Relaxed structures: Fm-3m Pd(100) on Fm-3m Ca(100)

2 cells of Pd(100) on 1 of Ca(100), with [010] along [011]; the film is strained by +0.8% and +0.8% in the plane and −1.2% along its normal. The learned potential PET-MAD placed the film on the substrate, for up to three pairs of terminations. DFT then relaxed up to 6 Å on each side of the interface, with the rest of the substrate held and the rest of the film rigid, and the same atoms of each slab alone.

The interface (Ca5Pd12), relaxed in r2SCAN+rVV10:
17
Lattice="3.928 0 0 0 3.928 0 0 0 35.84" pbc="T T F"
Ca 3.927 3.919 6.599
Ca 1.961 1.96 9.283
Ca 0 0 12.043
Ca 1.963 1.96 14.755
Ca 3.926 3.918 17.68
Pd 3.921 1.945 19.685
Pd 1.958 3.908 19.684
Pd 1.957 1.944 21.628
Pd 3.921 3.908 21.648
Pd 3.921 1.943 23.559
Pd 1.957 3.907 23.559
Pd 1.957 1.943 25.46
Pd 3.921 3.907 25.46
Pd 3.921 1.943 27.366
Pd 1.957 3.907 27.366
Pd 1.956 1.942 29.26
Pd 3.92 3.906 29.26

The strained slab of Fm-3m Pd(100) alone (Pd12), relaxed in r2SCAN+rVV10:
12
Lattice="3.928 0 0 0 3.928 0 0 0 23.04" pbc="T T F"
Pd 3.919 1.941 6.767
Pd 1.954 3.905 6.767
Pd 1.955 1.941 8.673
Pd 3.919 3.905 8.674
Pd 3.919 1.94 10.574
Pd 1.955 3.904 10.574
Pd 1.955 1.94 12.473
Pd 3.919 3.904 12.473
Pd 3.918 1.94 14.379
Pd 1.954 3.904 14.379
Pd 1.954 1.939 16.273
Pd 3.918 3.903 16.273
